Orthorhombic Ra2Be4As3P from first principles

This crystal was built from RaBe2P2 (I4/mmm; itself a constructed crystal) by replacing 75% of the P by As in an ordered pattern.

How was it computed?
The DFT code relaxed the cell in HSE06, with the DFT code's soft PAW datasets, plane waves to 540 eV, Gaussian smearing of 0.02 eV, and energies, forces and stresses corrected to twice the k-points along each axis by r2SCAN's change. A copy was also relaxed with r2SCAN and the machine-learned potential PET-MAD-S 1.6.

Computing times, on virtual CPUs of a shared Intel Xeon server
Method | k-points | One run
HSE06 | 3×3×3 | 2.9 min on 2 CPUs
r2SCAN | 5×5×5 | 4.2 min on 1 CPU
PET-MAD-S 1.6 | n/a | 1 s on 1 CPU
One run is the wall time to compute the 10-atom cell from scratch, at fixed geometry with those k-points, plus any analysis of its bands, orbitals and charges, which differs between methods. Semilocal runs correct the energies, forces and stresses of HSE06 for a coarse k-mesh, and a single run's time leaves them out.

Spin-orbit coupling is left out of the properties listed below, though the crystal holds Ra. The formation energy's elemental references include orthorhombic P. The HSE06 k-mesh is coarse, which can put its gap about 0.05 eV off.

Where are the atoms?
The crystal is orthorhombic (Amm2). Its primitive cell in POSCAR format:
Ra2Be4As3P
1.0
-3.8719 -3.8719 0
-3.8711 3.8711 0
-1.9355 1.9355 -6.6688
Be As P Ra
4 3 1 2
Direct
0.7559 0.5052 0.5028
0.2441 0.992 0.5028
0.2441 0.5052 0.5028
0.7559 0.992 0.5028
0.5 0.846 0.3081
0 0.3464 0.3071
0.5 0.153 0.694
0 0.6567 0.6866
0 0.0027 0.9946
0.5 0.5008 0.9983

What does the calculation predict?
Property | HSE06 | r2SCAN | PET-MAD-S 1.6
Band gap (eV) | 0.87 | 0.62 | n/a
Formation energy (eV/atom) | −0.701 | −0.736 | −0.738
Volume per atom (Å³) | 19.99 | 20.24 | 20.54
Bulk modulus (GPa) | n/a | n/a | 56

In HSE06 the gap is indirect. PBEsol in a DFT program disagrees on the band gap, giving 0.18 eV.

What is known of its stability?
At 0 K, HSE06 finds no imaginary vibration at the zone centre.